Relaxed crystal structures

Y2Sc3Ni3 (P-3m1), relaxed in r2SCAN:
{"group": "P-3m1", "cell": {"a": 4.335, "c": 9.992}, "sites": [["Y", "2d", "1/3", "2/3", 0.212], ["Sc", "1a", 0, 0, 0], ["Sc", "2d", "1/3", "2/3", 0.5866], ["Ni", "1b", 0, 0, 0.5], ["Ni", "2d", "1/3", "2/3", 0.9218]]}

Y2Sc3Ni3 (P4mm), relaxed in r2SCAN:
{"group": "P4mm", "cell": {"a": 3.23, "c": 15.116}, "sites": [["Sc", "1a", 0, 0, 0], ["Ni", "1b", 0.5, 0.5, 0.0985], ["Sc", "1a", 0, 0, 0.2006], ["Ni", "1b", 0.5, 0.5, 0.3008], ["Sc", "1a", 0, 0, 0.4039], ["Ni", "1b", 0.5, 0.5, 0.4998], ["Y", "1a", 0, 0, 0.6177], ["Y", "1b", 0.5, 0.5, 0.8203]]}

Y2Sc3Ni3 (R3m), relaxed in r2SCAN:
{"group": "R3m", "cell": {"a": 8.507, "c": 22.343}, "sites": [["Y", "9b", 0.1324, 0.8676, 0], ["Y", "9b", 0.1935, 0.8065, 0.535], ["Sc", "9b", 0.1286, 0.8714, 0.2469], ["Sc", "9b", 0.1896, 0.8104, 0.3902], ["Sc", "9b", 0.2132, 0.7868, 0.7926], ["Ni", "3a", 0, 0, 0.3579], ["Ni", "3a", 0, 0, 0.5501], ["Ni", "3a", 0, 0, 0.7881], ["Ni", "9b", 0.0991, 0.9009, 0.6404], ["Ni", "9b", 0.2295, 0.7705, 0.1234]]}

Y2Sc3Ni3 (Cmcm), relaxed in r2SCAN:
{"group": "Cmcm", "cell": {"a": 3.698, "b": 12.02, "c": 14.686}, "sites": [["Y", "8f", 0, 0.4598, 0.1264], ["Sc", "4c", 0, 0.1754, 0.25], ["Sc", "8f", 0, 0.7327, 0.0828], ["Ni", "8f", 0, 0.0957, 0.033], ["Ni", "4c", 0, 0.8288, 0.25]]}

Y2Sc3Ni3 (C2/m), relaxed in r2SCAN:
{"group": "C2/m", "cell": {"a": 11.755, "b": 3.742, "c": 14.763, "beta": 92.27}, "sites": [["Y", "4i", 0.162, 0, 0.2458], ["Y", "4i", 0.4438, 0, 0.3663], ["Sc", "4i", 0.4653, 0, 0.113], ["Sc", "4i", 0.7427, 0, 0.0814], ["Sc", "4i", 0.7225, 0, 0.4216], ["Ni", "4i", 0.0934, 0, 0.0366], ["Ni", "4i", 0.09, 0, 0.4667], ["Ni", "4i", 0.8438, 0, 0.2429]]}

Y2Sc3Ni3 (Pccn), relaxed in r2SCAN:
{"group": "Pccn", "cell": {"a": 10.363, "b": 10.399, "c": 5.954}, "sites": [["Y", "8e", 0.8416, 0.9657, 0.3755], ["Sc", "8e", 0.5437, 0.8299, 0.3805], ["Sc", "4d", 0.25, 0.75, -0.0299], ["Ni", "4c", 0.25, 0.25, 0.876], ["Ni", "8e", 0.903, 0.3972, 0.279]]}

Y2Sc3Ni3 (Pbcm), relaxed in r2SCAN:
{"group": "Pbcm", "cell": {"a": 6.7, "b": 6.766, "c": 14.182}, "sites": [["Y", "8e", 0.9236, 0.8946, 0.3944], ["Sc", "8e", 0.5679, 0.5422, 0.3957], ["Sc", "4d", 0.7362, 0.2237, 0.25], ["Ni", "4d", 0.1429, 0.0957, 0.25], ["Ni", "4d", 0.3831, 0.3471, 0.25], ["Ni", "4c", 0.7264, 0.25, 0]]}

Y2Sc3Ni3 (P21/c), relaxed in r2SCAN:
{"group": "P2_1/c", "cell": {"a": 10.382, "b": 10.433, "c": 5.932, "beta": 90.07}, "sites": [["Y", "4e", 0.8234, 0.9675, 0.3842], ["Y", "4e", 0.9561, 0.6616, 0.3882], ["Sc", "4e", 0.651, 0.5453, 0.3842], ["Sc", "4e", 0.5336, 0.8356, 0.3694], ["Sc", "4e", 0.7394, 0.2386, 0.0019], ["Ni", "4e", 0.7301, 0.7485, 0.1291], ["Ni", "4e", 0.8904, 0.3982, 0.2523], ["Ni", "4e", 0.5869, 0.1004, 0.2514]]}

Y2Sc3Ni3 (P4/mmm), relaxed in r2SCAN:
{"group": "P4/mmm", "cell": {"a": 4.443, "c": 16.228}, "sites": [["Sc", "2f", 0, 0.5, 0], ["Ni", "2g", 0, 0, 0.0895], ["Y", "2h", 0.5, 0.5, 0.1529], ["Y", "2g", 0, 0, 0.2497], ["Ni", "2h", 0.5, 0.5, 0.3164], ["Sc", "4i", 0, 0.5, 0.4033], ["Ni", "1b", 0, 0, 0.5], ["Ni", "1d", 0.5, 0.5, 0.5]]}

Y2Sc3Ni3 (Pbcm), relaxed in r2SCAN:
{"group": "Pbcm", "cell": {"a": 16.341, "b": 6.336, "c": 6.273}, "sites": [["Sc", "4c", 0.9968, 0.25, 0], ["Sc", "4c", 0.1831, 0.25, 0], ["Sc", "4c", 0.801, 0.25, 0], ["Ni", "4d", 0.0961, -0.0075, 0.25], ["Ni", "4d", 0.0922, 0.5077, 0.25], ["Ni", "4d", 0.2766, 0.4816, 0.25], ["Y", "4d", 0.3422, 0.0701, 0.25], ["Y", "4d", 0.4382, 0.5734, 0.25]]}

Y2Sc3Ni3 (Pbcm), relaxed in r2SCAN:
{"group": "Pbcm", "cell": {"a": 33.291, "b": 6.301, "c": 6.203}, "sites": [["Ni", "4d", -0.0003, 0, 0.25], ["Sc", "4c", 0.0476, 0.25, 0], ["Sc", "4c", 0.9522, 0.25, 0], ["Ni", "4d", 0.0958, -0.0001, 0.25], ["Ni", "4d", 0.0959, 0.5005, 0.25], ["Sc", "4c", 0.1422, 0.25, 0], ["Sc", "4c", 0.8565, 0.25, 0], ["Ni", "4d", 0.1914, 0.9899, 0.25], ["Ni", "4d", 0.1892, 0.5099, 0.25], ["Sc", "4c", 0.234, 0.25, 0], ["Sc", "4c", 0.7586, 0.25, 0], ["Ni", "4d", 0.2809, 0.4837, 0.25], ["Y", "4d", 0.313, 0.0702, 0.25], ["Y", "4d", 0.3616, 0.5735, 0.25], ["Y", "4d", 0.4192, 0.0815, 0.25], ["Y", "4d", 0.4733, 0.5815, 0.25]]}

Y2Sc3Ni3 (P21/c), relaxed in r2SCAN:
{"group": "P2_1/c", "cell": {"a": 31.851, "b": 6.275, "c": 6.511, "beta": 92.56}, "sites": [["Y", "4e", 0.0182, 0.1868, 0.185], ["Y", "4e", 0.0815, 0.6374, 0.0535], ["Y", "4e", 0.1788, 0.6323, 0.381], ["Y", "4e", 0.276, 0.6269, 0.0949], ["Sc", "4e", 0.1277, 0.1936, 0.2147], ["Sc", "4e", 0.2316, 0.1911, 0.2355], ["Sc", "4e", 0.3379, 0.1876, 0.2618], ["Sc", "4e", 0.3639, 0.6732, 0.4012], ["Sc", "4e", 0.4389, 0.1824, 0.8751], ["Sc", "4e", 0.4611, 0.6813, 0.0121], ["Ni", "4e", 0.0752, 0.0532, 0.9198], ["Ni", "4e", 0.1803, 0.0553, 0.506], ["Ni", "4e", 0.285, 0.0517, 0.9705], ["Ni", "4e", 0.3861, 0.0332, 0.5693], ["Ni", "4e", 0.4106, 0.5358, 0.7075], ["Ni", "4e", 0.4887, 0.0366, 0.1818]]}
